Relaxed structures: Ti3ZnN2

In Ti3ZnN2, every Ti atom was replaced by V, Cr, Zr or Sn. Each began in the structure of Ti3ZnN2, and the atoms and the lattice relaxed within its symmetry.

Ti3ZnN2 (P63/mmc), relaxed in PBEsol (GPAW):
{"group": "P6_3/mmc", "cell": {"a": 3.013, "c": 17.826}, "sites": [["N", "4f", "1/3", "2/3", 0.57], ["Ti", "2a", 0, 0, 0], ["Ti", "4f", "1/3", "2/3", 0.128], ["Zn", "2b", 0, 0, 0.25]]}

V3ZnN2 (P63/mmc), relaxed in PBEsol (GPAW):
{"group": "P6_3/mmc", "cell": {"a": 2.851, "c": 17.811}, "sites": [["N", "4f", "1/3", "2/3", 0.5684], ["V", "2a", 0, 0, 0], ["V", "4f", "1/3", "2/3", 0.1287], ["Zn", "2b", 0, 0, 0.25]]}

Zr3ZnN2 (P63/mmc), relaxed in PBEsol (GPAW):
{"group": "P6_3/mmc", "cell": {"a": 3.272, "c": 18.743}, "sites": [["N", "4f", "1/3", "2/3", 0.5715], ["Zn", "2b", 0, 0, 0.25], ["Zr", "2a", 0, 0, 0], ["Zr", "4f", "1/3", "2/3", 0.1321]]}

Sn3ZnN2 (P63/mmc), unstable to distortion according to a learned potential, relaxed in PBEsol (GPAW):
{"group": "P6_3/mmc", "cell": {"a": 3.247, "c": 21.538}, "sites": [["N", "4f", "1/3", "2/3", 0.5559], ["Sn", "2a", 0, 0, 0], ["Sn", "4f", "1/3", "2/3", 0.1393], ["Zn", "2b", 0, 0, 0.25]]}

V3ZnN2 (P63/mmc), held on the lattice of Ti3ZnN2, relaxed in r2SCAN (VASP):
{"group": "P6_3/mmc", "cell": {"a": 3.029, "c": 17.98}, "sites": [["N", "4f", "1/3", "2/3", 0.5679], ["V", "2a", 0, 0, 0], ["V", "4f", "1/3", "2/3", 0.1244], ["Zn", "2b", 0, 0, 0.25]]}

V3ZnN2 (P63/mmc), held on the lattice of Ti3ZnN2, relaxed in PBEsol (GPAW):
{"group": "P6_3/mmc", "cell": {"a": 3.013, "c": 17.827}, "sites": [["N", "4f", "1/3", "2/3", 0.5681], ["V", "2a", 0, 0, 0], ["V", "4f", "1/3", "2/3", 0.1247], ["Zn", "2b", 0, 0, 0.25]]}
